Relaxed surfaces of ZnTiO3 (R3c)

Miller indices refer to the conventional cell with roughly a = 5.1 Å, c = 13.7 Å. A slab's termination, or an adsorbate's site, needn't be the most stable one. Unless it was free, the lattice is the bulk crystal's, which may come from another functional.

A (10-14) slab (48 O, 16 Ti and 16 Zn atoms), relaxed in r2SCAN with the first 36 atoms held:
80
Lattice="9.0163 0 0 3.2858 8.3962 0 0 0 25.5382" pbc="T T F"
O 8.624 0.828 10.757
O 3.703 1.432 10.757
O 5.759 5.026 10.757
O 9.854 5.63 10.757
Zn 1.549 1.057 11.23
Zn 4.624 3.156 11.23
Zn 7.7 5.255 11.23
Zn 10.775 7.354 11.23
Ti 7.387 1.965 11.552
Ti 10.462 4.064 11.552
Ti 4.522 6.163 11.552
Ti 7.597 8.262 11.552
O 6.102 0.295 11.804
O 8.439 3.476 11.804
O 3.236 4.493 11.804
O 5.574 7.674 11.804
O 1.691 2.343 12.769
O 5.874 2.82 12.769
O 7.842 6.541 12.769
O 3.009 7.018 12.769
O 3.905 0.684 13.467
O 8.001 1.288 13.467
O 10.056 4.882 13.467
O 5.136 5.486 13.467
Zn 5.846 0.913 13.939
Zn 8.922 3.012 13.939
Zn 2.981 5.112 13.939
Zn 6.057 7.211 13.939
Ti 2.668 1.821 14.261
Ti 5.744 3.92 14.261
Ti 8.82 6.019 14.261
Ti 11.895 8.118 14.261
O 1.383 0.152 14.514
O 3.721 3.332 14.514
O 7.534 4.35 14.514
O 9.872 7.53 14.514
O 8.109 6.79 7.421
O 6.302 3.034 7.461
O 4.295 0.996 8.039
O 5.257 5.741 8.043
O 8.749 1.766 8.106
O 10.488 5.11 8.065
Zn 6.237 1.287 8.221
Zn 6.434 7.308 8.305
Zn 9.349 3.525 8.574
Zn 3.334 5.338 8.609
Ti 6.078 4.207 8.702
Ti 9.167 6.323 8.668
O 10.424 7.97 8.719
O 1.843 0.348 8.908
Ti 8.931 0.275 8.957
Ti 3.196 1.899 8.994
O 4.054 3.544 9.076
O 7.91 4.723 9.127
O 6.403 2.451 10.135
O 1.556 2.907 10.094
O 3.49 6.715 10.096
O 7.764 7.244 10.093
O 1.209 2.806 15.44
O 5.904 2.128 15.476
O 3.218 6.336 15.462
O 7.348 6.87 15.482
O 8.22 0.547 16.222
O 3.386 1.218 16.255
O 5.428 4.671 16.339
Zn 4.262 2.991 16.495
Zn 7.283 4.353 16.811
Ti 7.006 7.972 16.84
Ti 6.707 1.252 16.878
Ti 3.951 5.888 16.999
Ti 10.307 3.415 17.129
O 9.125 4.964 17.125
O 2.995 4.19 17.399
O 5.363 7.3 17.457
Zn 0.604 0.286 17.596
Zn 10.023 6.635 17.557
O 8.802 8.18 17.555
O 7.049 2.671 17.816
O 2.81 6.891 18.089
O 1.043 2.034 18.166

A (11-26) slab (36 O, 12 Ti and 12 Zn atoms), relaxed in r2SCAN with the first 20 atoms held:
60
Lattice="7.4471 0 0 -3.4689 8.0912 0 0 0 24.0355" pbc="T T F"
Zn -1.085 4.324 10.831
Zn 2.639 4.324 10.831
O 0.013 8.036 10.754
O 2.246 2.354 10.922
O 0.906 5.335 10.973
O 5.97 1.12 11.36
Ti 0.526 1.822 11.379
Ti 4.249 1.822 11.379
O 3.736 6.185 11.412
O 4.63 3.63 11.579
O 0.013 3.247 12.456
Zn -0.83 7.626 12.533
Zn 2.893 7.626 12.533
O -1.223 5.656 12.624
O 0.906 0.546 12.675
O 3.736 1.396 13.114
O 2.501 4.422 13.062
Ti 0.78 5.124 13.081
Ti 4.504 5.124 13.081
O 1.161 6.932 13.281
O -0.024 1.514 7.421
O 5.7 3.798 7.375
O 2.445 2.599 7.513
Zn -1.379 5.787 7.502
O 0.75 4.977 7.607
Zn 2.452 5.78 7.644
O 4.237 6.532 7.629
Ti 0.027 3.262 7.907
Zn 1.754 0.794 7.991
O -0.44 7.463 8.002
Ti 4.014 3.17 8.166
Zn 6.232 0.899 8.918
O 3.468 4.614 9.119
O 2.181 7.114 9.16
O 4.592 1.933 9.307
Ti 4.266 6.616 9.607
Ti 0.369 6.772 9.604
O -0.177 2.977 9.692
O -1.482 5.837 9.696
O 0.61 0.317 9.822
Zn 6.119 2.456 13.565
Zn 2.828 2.72 14.123
O 4.105 6.435 14.254
O 6.203 0.743 14.355
O 4.954 3.768 14.412
O -0.959 7.711 14.821
Ti 0.611 0.262 14.912
O 0.168 4.823 14.901
Ti 4.41 0.142 15.008
O 1.182 2.163 15.016
Zn -1.261 6.037 15.658
O 4.025 1.808 15.887
Ti 0.804 3.566 16.091
O 1.459 7.088 16.185
Ti 4.883 3.411 16.301
Zn 3.128 6.136 16.391
O -3.212 7.879 16.493
O 2.402 4.168 16.594
O 4.852 5.203 16.726
O -0.875 3.105 16.842
